Relaxed structures: P63/mmc Dy(0001) on Fm-3m TaN(100)

5 cells of Dy(0001) on 6 of TaN(100), with [1-100] along [011]; the film is strained by +2.9% and −1.0% in the plane and −0.7% along its normal. The learned potential PET-MAD placed the film on the substrate, for up to three pairs of terminations. DFT then relaxed up to 6 Å on each side of the interface, with the rest of the substrate held and the rest of the film rigid, and the same atoms of each slab alone.

The interface (Dy25N36Ta36), relaxed in r2SCAN+rVV10:
97
Lattice="-6.2063 0 0 -3.1032 -9.3095 0 0 0 38.4" pbc="T T F"
N -6.484 -6.307 6.606
N -3.381 -6.307 6.606
N -6.484 -3.204 6.606
N -3.381 -3.204 6.606
N -3.381 -0.101 6.606
N -0.277 -0.101 6.606
Ta -8.037 -7.862 6.967
Ta -4.934 -7.862 6.967
Ta -4.934 -4.759 6.967
Ta -1.831 -4.759 6.967
Ta -4.934 -1.655 6.967
Ta -1.831 -1.655 6.967
Ta -6.444 -6.285 8.893
Ta -3.341 -6.285 8.893
Ta -6.444 -3.182 8.893
Ta -3.341 -3.182 8.893
Ta -3.341 -0.079 8.893
Ta -0.238 -0.079 8.893
N -7.995 -7.833 9.144
N -4.892 -7.833 9.144
N -4.892 -4.73 9.144
N -1.789 -4.73 9.144
N -4.892 -1.627 9.144
N -1.789 -1.627 9.144
N -6.507 -6.299 11.147
N -3.404 -6.299 11.147
N -6.507 -3.196 11.147
N -3.404 -3.196 11.147
N -3.404 -0.093 11.147
N -0.301 -0.093 11.147
Ta -8.05 -7.848 11.359
Ta -4.947 -7.848 11.359
Ta -4.947 -4.745 11.359
Ta -1.844 -4.745 11.359
Ta -4.947 -1.641 11.359
Ta -1.844 -1.641 11.359
Ta -6.48 -6.171 13.35
Ta -3.12 -6.232 13.34
Ta -3.372 -3.06 13.347
Ta -3.117 -0.041 13.332
Ta -3.393 -9.293 13.369
Ta -6.228 -3.125 13.354
N -7.875 -7.895 13.54
N -4.828 -7.627 13.567
N -4.765 -4.765 13.565
N -1.722 -4.516 13.569
N -1.666 -1.674 13.624
N -4.828 -1.42 13.575
N -3.257 -9.259 15.612
N -3.24 -6.344 15.572
N -6.415 -6.109 15.583
N -6.325 -3.184 15.614
N -3.316 -3.118 15.579
N -3.249 -0.022 15.57
Ta -7.837 -7.755 15.766
Ta -4.921 -7.724 15.773
Ta -4.752 -4.752 15.802
Ta -1.829 -4.688 15.773
Ta -1.712 -1.613 15.809
Ta -4.789 -1.546 15.788
Ta -6.244 -6.228 17.801
Ta -3.33 -6.168 17.797
Ta -6.471 -2.998 17.826
Ta -3.169 -3.028 17.826
Ta -0.279 -0.164 17.802
Ta -3.147 -0.137 17.794
N -7.905 -7.858 17.859
N -4.816 -4.497 17.941
N -4.765 -7.834 17.989
N -1.676 -4.712 17.956
N -4.819 -1.556 18.075
N -1.722 -1.569 18.433
Dy -7.884 -8.429 20.163
Dy -7.875 -5.015 20.314
Dy -4.785 -4.004 20.251
Dy -4.783 -7.477 20.363
Dy -1.844 -1.624 20.689
Dy -5.737 -1.566 23.221
Dy -2.798 -7.127 23.333
Dy -5.907 -5.326 23.335
Dy -5.874 -8.984 23.384
Dy -2.758 -3.482 23.42
Dy -7.934 -9.023 26.086
Dy -4.831 -7.161 26.086
Dy -7.934 -5.3 26.086
Dy -4.831 -3.438 26.086
Dy -1.728 -1.576 26.086
Dy -5.819 -9.027 28.93
Dy -2.716 -7.165 28.93
Dy -5.819 -5.303 28.93
Dy -2.716 -3.441 28.93
Dy -5.819 -1.579 28.93
Dy -7.936 -9.037 31.654
Dy -4.833 -7.175 31.654
Dy -7.936 -5.313 31.654
Dy -4.833 -3.451 31.654
Dy -1.73 -1.59 31.654

The strained slab of P63/mmc Dy(0001) alone (Dy25), relaxed in r2SCAN+rVV10:
25
Lattice="-6.2063 0 0 -3.1032 -9.3095 0 0 0 25.6" pbc="T T F"
Dy -7.989 -9.052 7.307
Dy -4.884 -7.19 7.298
Dy -1.782 -5.33 7.303
Dy -4.884 -3.468 7.303
Dy -1.781 -1.607 7.299
Dy -5.85 -9.052 10.004
Dy -2.748 -7.188 10.006
Dy -5.852 -5.328 10.004
Dy -2.749 -3.466 10.005
Dy -5.851 -1.605 10.005
Dy -7.966 -9.051 12.808
Dy -4.862 -7.189 12.808
Dy -7.966 -5.327 12.808
Dy -4.862 -3.466 12.808
Dy -1.759 -1.604 12.808
Dy -5.851 -9.055 15.652
Dy -2.748 -7.193 15.652
Dy -5.851 -5.331 15.652
Dy -2.748 -3.469 15.652
Dy -5.851 -1.607 15.652
Dy -7.968 -9.065 18.376
Dy -4.864 -7.203 18.376
Dy -7.967 -5.341 18.376
Dy -4.864 -3.479 18.376
Dy -1.761 -1.617 18.376
